Relaxed surfaces of ScNiMg2 (Cmcm)

Miller indices refer to the conventional cell with roughly a = 3.4 Å, b = 24.8 Å, c = 3.8 Å. A slab's termination, or an adsorbate's site, needn't be the most stable one. Unless it was free, the lattice is the bulk crystal's, which may come from another functional.

A (010) slab (4 Mg, 2 Ni and 2 Sc atoms), relaxed in RPBE:
8
Lattice="3.4276 0 0 0 3.8584 0 0 0 25.4814" pbc="T T F"
Mg 0 2.894 7.452
Mg 1.714 0.965 9.233
Sc 0 2.894 11.284
Ni 1.714 0.965 11.966
Ni 1.714 2.894 13.515
Sc 0 0.965 14.197
Mg 1.714 2.894 16.248
Mg 0 0.965 18.029

A (010) slab with H added as an adsorbate (1 H, 16 Mg, 8 Ni and 8 Sc atoms), relaxed in RPBE with the first 16 atoms held:
33
Lattice="0 7.7168 0 -6.8552 -3.8584 0 0 0 25.4814" pbc="T T F"
Mg -3.428 -0.965 6.202
Mg -3.428 2.894 6.202
Mg 0 2.894 6.202
Mg 0 6.752 6.202
Mg -5.141 -2.894 7.983
Mg -5.141 0.965 7.983
Mg -1.714 0.965 7.983
Mg -1.714 4.823 7.983
Sc -3.428 -0.965 10.034
Sc -3.428 2.894 10.034
Sc 0 2.894 10.034
Sc 0 6.752 10.034
Ni -5.141 -2.894 10.716
Ni -5.141 0.965 10.716
Ni -1.714 0.965 10.716
Ni -1.714 4.823 10.716
Ni -5.141 -0.982 12.245
Ni -5.141 2.912 12.245
Ni -1.714 -0.965 12.295
Ni -1.714 2.894 12.295
Sc -3.419 0.965 12.893
Sc -0.008 4.823 12.893
Sc -6.847 -2.894 13.004
Sc -3.436 4.823 13.004
Mg -5.141 -0.877 14.939
Mg -5.141 2.807 14.939
Mg -1.714 -0.965 15.034
Mg -1.714 2.894 15.034
Mg -6.753 -2.894 16.808
Mg -3.403 0.965 16.772
Mg -3.53 4.823 16.808
Mg -0.025 4.823 16.772
H -5.141 -2.894 17.838

A (010) slab with H added as an adsorbate (1 H, 16 Mg, 8 Ni and 8 Sc atoms), relaxed in RPBE with the first 16 atoms held:
33
Lattice="0 7.7168 0 -6.8552 -3.8584 0 0 0 25.4814" pbc="T T F"
Mg -3.428 -0.965 6.202
Mg -3.428 2.894 6.202
Mg 0 2.894 6.202
Mg 0 6.752 6.202
Mg -5.141 -2.894 7.983
Mg -5.141 0.965 7.983
Mg -1.714 0.965 7.983
Mg -1.714 4.823 7.983
Sc -3.428 -0.965 10.034
Sc -3.428 2.894 10.034
Sc 0 2.894 10.034
Sc 0 6.752 10.034
Ni -5.141 -2.894 10.716
Ni -5.141 0.965 10.716
Ni -1.714 0.965 10.716
Ni -1.714 4.823 10.716
Ni -5.121 -0.965 12.287
Ni -1.734 -0.965 12.287
Ni -5.163 2.894 12.26
Ni -1.693 2.894 12.26
Sc -3.428 0.993 12.929
Sc 0 0.965 12.949
Sc -3.428 4.795 12.929
Sc 0 4.823 12.949
Mg -5.146 -0.965 15.006
Mg -5.149 2.894 14.984
Mg -1.706 2.894 14.984
Mg -1.709 6.752 15.006
H -3.428 -0.965 16.205
Mg 0 0.965 16.784
Mg -3.428 1.05 16.765
Mg -3.428 4.738 16.765
Mg 0 4.823 16.784

A (010) slab with H added as an adsorbate (1 H, 16 Mg, 8 Ni and 8 Sc atoms), relaxed in RPBE with the first 16 atoms held:
33
Lattice="0 7.7168 0 -6.8552 -3.8584 0 0 0 25.4814" pbc="T T F"
Mg -3.428 -0.965 6.202
Mg -3.428 2.894 6.202
Mg 0 2.894 6.202
Mg 0 6.752 6.202
Mg -5.141 -2.894 7.983
Mg -5.141 0.965 7.983
Mg -1.714 0.965 7.983
Mg -1.714 4.823 7.983
Sc -3.428 -0.965 10.034
Sc -3.428 2.894 10.034
Sc 0 2.894 10.034
Sc 0 6.752 10.034
Ni -5.141 -2.894 10.716
Ni -5.141 0.965 10.716
Ni -1.714 0.965 10.716
Ni -1.714 4.823 10.716
Ni -5.141 -0.965 12.25
Ni -5.141 2.894 12.275
Ni -1.72 2.894 12.26
Ni -1.707 6.752 12.26
Sc -3.424 0.961 12.95
Sc -0.004 0.969 12.95
Sc -3.424 4.827 12.95
Sc -0.004 4.819 12.95
Mg -5.141 -0.965 14.917
Mg -5.141 2.894 15.03
Mg -1.756 2.894 14.971
Mg -1.672 6.752 14.971
Mg -6.849 -2.785 16.712
Mg -6.849 0.856 16.712
Mg -3.434 0.856 16.712
Mg -3.434 4.932 16.712
H -5.141 -0.965 16.946

A (010) slab with CO added as an adsorbate (1 C, 16 Mg, 8 Ni, 1 O and 8 Sc atoms), relaxed in RPBE with the first 16 atoms held:
34
Lattice="0 7.7168 0 -6.8552 -3.8584 0 0 0 25.4814" pbc="T T F"
Mg -3.428 -0.965 6.202
Mg -3.428 2.894 6.202
Mg 0 2.894 6.202
Mg 0 6.752 6.202
Mg -5.141 -2.894 7.983
Mg -5.141 0.965 7.983
Mg -1.714 0.965 7.983
Mg -1.714 4.823 7.983
Sc -3.428 -0.965 10.034
Sc -3.428 2.894 10.034
Sc 0 2.894 10.034
Sc 0 6.752 10.034
Ni -5.141 -2.894 10.716
Ni -5.141 0.965 10.716
Ni -1.714 0.965 10.716
Ni -1.714 4.823 10.716
Ni -5.153 -0.975 12.275
Ni -1.703 -0.955 12.275
Ni -5.153 2.904 12.275
Ni -1.703 2.884 12.275
Sc -3.44 0.965 12.939
Sc -3.415 4.823 12.939
Sc 0 4.823 12.921
Sc 0 0.965 12.982
Mg -5.133 -0.954 14.997
Mg -5.133 2.884 14.997
Mg -1.722 2.904 14.997
Mg -1.722 6.742 14.997
Mg 0 0.965 16.736
Mg -3.438 0.965 16.767
Mg -3.417 4.823 16.767
Mg 0 4.823 16.769
C 0 0.965 18.96
O 0 0.965 20.114

A (010) slab with CO added as an adsorbate (1 C, 16 Mg, 8 Ni, 1 O and 8 Sc atoms), relaxed in RPBE with the first 16 atoms held:
34
Lattice="0 7.7168 0 -6.8552 -3.8584 0 0 0 25.4814" pbc="T T F"
Mg -3.428 -0.965 6.202
Mg -3.428 2.894 6.202
Mg 0 2.894 6.202
Mg 0 6.752 6.202
Mg -5.141 -2.894 7.983
Mg -5.141 0.965 7.983
Mg -1.714 0.965 7.983
Mg -1.714 4.823 7.983
Sc -3.428 -0.965 10.034
Sc -3.428 2.894 10.034
Sc 0 2.894 10.034
Sc 0 6.752 10.034
Ni -5.141 -2.894 10.716
Ni -5.141 0.965 10.716
Ni -1.714 0.965 10.716
Ni -1.714 4.823 10.716
Ni -1.714 -0.959 12.234
Ni -1.713 2.891 12.248
Ni -5.135 -0.965 12.322
Ni -5.146 2.893 12.322
Sc -0.001 0.964 12.95
Sc -3.419 4.821 12.927
Sc -0.007 4.821 12.927
Sc -3.424 0.964 12.951
Mg -1.711 6.711 14.854
Mg -1.716 2.931 15.002
Mg -5.29 -0.956 15.06
Mg -5 2.902 15.059
Mg -3.378 0.776 16.828
Mg -0.053 0.777 16.831
Mg -3.33 5.045 16.848
Mg -0.101 5.044 16.851
C -1.715 6.654 17.131
O -1.716 0.083 17.888
